Relaxed crystal structures

Ba3La2Sb4 (I4/mmm), relaxed in r2SCAN:
{"group": "I4/mmm", "cell": {"a": 4.773, "c": 35.111}, "sites": [["Ba", "2a", 0, 0, 0], ["Ba", "4e", 0, 0, 0.2018], ["La", "4e", 0, 0, 0.3939], ["Sb", "4e", 0, 0, 0.0959], ["Sb", "4e", 0, 0, 0.306]]}

Ba3La2Sb4 (R3), relaxed in r2SCAN:
{"group": "R3", "cell": {"a": 14.287, "c": 17.934}, "sites": [["Ba", "3a", 0, 0, 0.315], ["Ba", "3a", 0, 0, 0.5698], ["Ba", "3a", 0, 0, 0.8196], ["Ba", "9b", 0.1231, 0.7412, 0.3088], ["La", "9b", 0.1357, 0.7341, 0.8022], ["La", "9b", 0.6186, 0.7423, 0.5602], ["Ba", "9b", 0.6161, 0.7412, 0.0555], ["Sb", "9b", 0.1748, 0.9619, 0.205], ["Sb", "9b", 0.1724, 0.2173, 0.9419], ["Sb", "9b", 0.1715, 0.9445, 0.7089], ["Sb", "9b", 0.1712, 0.2204, 0.4627]]}

Ba3La2Sb4 (P212121), relaxed in r2SCAN:
{"group": "P2_12_12_1", "cell": {"a": 9.021, "b": 16.914, "c": 9.034}, "sites": [["La", "4a", 0.2778, 0.2477, 0.2516], ["La", "4a", 0.13, 0.1207, 0.6077], ["Ba", "4a", 0.1296, 0.3854, 0.6067], ["Ba", "4a", 0.9456, 0.1014, 0.0869], ["Ba", "4a", 0.9568, 0.3958, 0.0798], ["Sb", "4a", 0.9376, 0.2494, 0.4057], ["Sb", "4a", 0.1345, 0.2442, 0.9025], ["Sb", "4a", 0.2693, 0.0498, 0.2866], ["Sb", "4a", 0.297, 0.4387, 0.2815]]}

Ba3La2Sb4 (Pnma), relaxed in r2SCAN:
{"group": "Pnma", "cell": {"a": 9.033, "b": 16.553, "c": 9.147}, "sites": [["Ba", "4c", 0.2864, 0.25, -0.0083], ["La", "8d", 0.1395, 0.1211, 0.356], ["Ba", "8d", 0.9801, 0.0993, 0.8281], ["Sb", "4c", 0.9396, 0.25, 0.1605], ["Sb", "4c", 0.1554, 0.25, 0.6349], ["Sb", "8d", 0.295, 0.0414, 0.061]]}

Ba3La2Sb4 (P21/c), relaxed in r2SCAN:
{"group": "P2_1/c", "cell": {"a": 9.087, "b": 9.093, "c": 9.13, "beta": 114.75}, "sites": [["Ba", "2a", 0, 0, 0], ["La", "4e", 0.7476, 0.3586, 0.7484], ["Ba", "4e", 0.692, 0.8237, 0.5634], ["Sb", "4e", 0.5805, 0.0609, 0.8293], ["Sb", "4e", 0.9866, 0.1455, 0.6424]]}

Ba3La2Sb4 (P63/mcm), relaxed in r2SCAN:
{"group": "P6_3/mcm", "cell": {"a": 10.256, "c": 7.338}, "sites": [["La", "4d", "1/3", "2/3", 0], ["Ba", "6g", 0.265, 0, 0.25], ["Sb", "6g", 0.6007, 0, 0.25], ["Sb", "2b", 0, 0, 0]]}

Ba3La2Sb4 (Pnma), relaxed in r2SCAN:
{"group": "Pbnm", "cell": {"a": 11.746, "b": 26.614, "c": 4.799}, "sites": [["Ba", "4c", 0.5171, 0.2234, 0.25], ["Ba", "4c", 0.1758, 0.1346, 0.25], ["Ba", "4c", 0.1997, 0.8279, 0.25], ["La", "4c", 0.8404, 0.0229, 0.25], ["La", "4c", 0.5048, 0.9326, 0.25], ["Sb", "4c", 0.6939, 0.7785, 0.25], ["Sb", "4c", 1.004, 0.9221, 0.25], ["Sb", "4c", 0.329, 0.025, 0.25], ["Sb", "4c", 0.6441, 0.1131, 0.25]]}

Ba3La2Sb4 (P41), relaxed in r2SCAN:
{"group": "P4_1", "cell": {"a": 9.157, "c": 16.455}, "sites": [["La", "4a", 0.1464, 0.653, 0], ["La", "4a", 0.2102, 0.4985, 0.3768], ["Ba", "4a", 0.0071, 0.7088, 0.6186], ["Ba", "4a", 0.3172, 0.5379, 0.7682], ["Ba", "4a", 0.0235, 0.8197, 0.227], ["Sb", "4a", 0.2979, 0.4972, 0.1752], ["Sb", "4a", -0.0131, 0.7856, 0.828], ["Sb", "4a", 0.3799, 0.8143, 0.3298], ["Sb", "4a", 0.3367, 0.899, 0.6611]]}

Ba3La2Sb4 (P212121), relaxed in r2SCAN:
{"group": "P2_12_12_1", "cell": {"a": 9.133, "b": 9.166, "c": 16.465}, "sites": [["La", "4a", 0.4035, 0.1472, 0.1236], ["La", "4a", 0.4537, -0.0013, 0.5026], ["Ba", "4a", 0.2564, 0.2163, 0.7432], ["Ba", "4a", 0.5685, 0.0324, 0.8925], ["Ba", "4a", 0.2806, 0.3175, 0.3503], ["Sb", "4a", 0.5389, 0.9864, 0.3053], ["Sb", "4a", 0.2494, 0.2921, 0.9566], ["Sb", "4a", 0.636, 0.322, 0.4678], ["Sb", "4a", 0.5784, 0.393, 0.8001]]}

Ba3La2Sb4 (P-1), relaxed in r2SCAN:
{"group": "P-1", "cell": {"a": 9.276, "b": 9.069, "c": 9.035, "alpha": 89.59, "beta": 114.77, "gamma": 89.72}, "sites": [["La", "1a", 0, 0, 0], ["La", "1g", 0, 0.5, 0.5], ["La", "2i", 0.7434, 0.3596, 0.7391], ["Ba", "2i", 0.7379, 0.1433, 0.2401], ["Ba", "2i", 0.7036, 0.8336, 0.5429], ["Ba", "2i", 0.6925, 0.6741, 0.0382], ["Sb", "2i", 0.6146, 0.0463, 0.8242], ["Sb", "2i", 0.6044, 0.4759, 0.3387], ["Sb", "2i", 0.9971, 0.1636, 0.6594], ["Sb", "2i", 1.002, 0.3522, 0.1478]]}

Ba3La2Sb4 (P21/c), relaxed in r2SCAN:
{"group": "P2_1/c", "cell": {"a": 9.034, "b": 9.048, "c": 16.932, "beta": 94.36}, "sites": [["La", "2a", 0, 0, 0], ["La", "2d", 0.5, 0.5, 0], ["La", "4e", 0.1302, 0.3603, 0.8715], ["Ba", "4e", 0.6334, 0.1437, 0.8699], ["Ba", "4e", 0.3118, 0.8328, 0.8498], ["Ba", "4e", 0.8022, 0.6738, 0.8475], ["Sb", "4e", 0.9836, 0.0382, 0.8015], ["Sb", "4e", 0.4597, 0.4673, 0.8081], ["Sb", "4e", 0.3369, 0.1601, 0.9962], ["Sb", "4e", 0.8557, 0.3493, 0.0036]]}

Ba3La2Sb4 (C2/c), relaxed in r2SCAN:
{"group": "C2/c", "cell": {"a": 12.847, "b": 12.747, "c": 17.729, "beta": 108.06}, "sites": [["La", "8f", 0.7533, 0.863, 0.2521], ["La", "8f", 0.2977, 0.6137, 0.1214], ["Ba", "8f", 0.9396, 0.7566, 0.1167], ["Ba", "8f", 0.4395, 0.944, 0.1041], ["Ba", "8f", 0.1049, 0.1118, 0.0981], ["Sb", "8f", 0.1839, 0.3859, 0.0585], ["Sb", "8f", 0.1574, 0.8426, 0.0516], ["Sb", "8f", 0.1597, 0.6078, 0.2481], ["Sb", "4e", 0, 0.9649, 0.25], ["Sb", "4e", 0, 0.2592, 0.25]]}

Ba3La2Sb4 (P21/m), relaxed in r2SCAN:
{"group": "P2_1/m", "cell": {"a": 9.031, "b": 16.87, "c": 9.071, "beta": 89.43}, "sites": [["La", "2e", 0.2813, 0.25, 0.0059], ["La", "2e", 0.774, 0.25, 0.5024], ["La", "4f", 0.129, 0.1189, 0.3601], ["Ba", "4f", 0.6323, 0.1164, 0.1474], ["Ba", "4f", 0.9486, 0.1052, 0.8385], ["Ba", "4f", 0.4498, 0.1005, 0.6722], ["Sb", "2e", 0.9471, 0.25, 0.1686], ["Sb", "2e", 0.4237, 0.25, 0.3544], ["Sb", "2e", 0.1302, 0.25, 0.6475], ["Sb", "2e", 0.6319, 0.25, 0.8422], ["Sb", "4f", 0.271, 0.0581, 0.0445], ["Sb", "4f", 0.791, 0.0527, 0.4781]]}

Ba3La2Sb4 (P-1), relaxed in r2SCAN:
{"group": "P-1", "cell": {"a": 9.047, "b": 16.748, "c": 9.079, "alpha": 89.98, "beta": 89.4, "gamma": 89.12}, "sites": [["La", "2i", 0.2854, 0.2473, -0.0019], ["Ba", "2i", 0.7792, 0.2504, 0.5039], ["La", "2i", 0.1377, 0.1181, 0.3579], ["La", "2i", 0.6389, 0.1204, 0.1432], ["La", "2i", 0.1299, 0.3763, 0.355], ["Ba", "2i", 0.635, 0.3841, 0.148], ["Ba", "2i", 0.9714, 0.0984, 0.8277], ["Ba", "2i", 0.4713, 0.0965, 0.6692], ["Ba", "2i", 0.9581, 0.3969, 0.8293], ["Ba", "2i", 0.4576, 0.3963, 0.6715], ["Sb", "2i", 0.9494, 0.2426, 0.1523], ["Sb", "2i", 0.4257, 0.242, 0.3376], ["Sb", "2i", 0.1514, 0.2473, 0.6488], ["Sb", "2i", 0.6343, 0.2435, 0.861], ["Sb", "2i", 0.2946, 0.0481, 0.0509], ["Sb", "2i", 0.7949, 0.0433, 0.4417], ["Sb", "2i", 0.272, 0.4407, 0.0439], ["Sb", "2i", 0.7932, 0.4579, 0.4695]]}

Ba3La2Sb4 (C2221), relaxed in r2SCAN:
{"group": "C222_1", "cell": {"a": 12.936, "b": 12.973, "c": 16.44}, "sites": [["La", "4a", 0.1521, 0, 0], ["La", "4b", 0, 0.6486, 0.25], ["La", "8c", 0.1052, 0.8962, 0.3786], ["Ba", "8c", 0.6018, 0.8935, 0.3703], ["Ba", "8c", 0.1723, 0.8562, 0.7704], ["Ba", "8c", 0.6447, 0.8231, 0.9792], ["Sb", "8c", 0.1347, 0.8531, 0.176], ["Sb", "8c", 0.6509, 0.8493, 0.579], ["Sb", "8c", 0.3472, 0.9718, 0.3374], ["Sb", "8c", 0.5344, 0.6342, 0.4193]]}

Ba3La2Sb4 (P21/c), relaxed in r2SCAN:
{"group": "P2_1/c", "cell": {"a": 16.937, "b": 9.047, "c": 9.043, "beta": 92.89}, "sites": [["Ba", "4e", 0.0933, 0.1714, 0.0382], ["Ba", "4e", 0.3842, 0.1508, 0.0872], ["Ba", "4e", 0.3879, 0.6548, 0.8992], ["La", "4e", 0.1191, 0.6404, 0.8646], ["La", "4e", 0.247, 0.0023, 0.7297], ["Sb", "4e", 0.0494, 0.5494, 0.2069], ["Sb", "4e", 0.237, 0.6582, 0.5731], ["Sb", "4e", 0.2402, 0.1502, 0.3795], ["Sb", "4e", 0.4376, 0.0017, 0.7465]]}

Ba3La2Sb4 (P21/c), relaxed in r2SCAN+rVV10:
{"group": "P2_1/c", "cell": {"a": 16.854, "b": 8.988, "c": 8.982, "beta": 92.99}, "sites": [["Ba", "4e", 0.093, 0.1714, 0.0377], ["Ba", "4e", 0.3846, 0.1508, 0.0872], ["Ba", "4e", 0.388, 0.6549, 0.8989], ["La", "4e", 0.1189, 0.6409, 0.8643], ["La", "4e", 0.247, 0.0027, 0.7295], ["Sb", "4e", 0.0492, 0.5493, 0.2062], ["Sb", "4e", 0.2374, 0.6571, 0.5735], ["Sb", "4e", 0.2402, 0.1502, 0.3784], ["Sb", "4e", 0.4381, 0.0018, 0.7464]]}
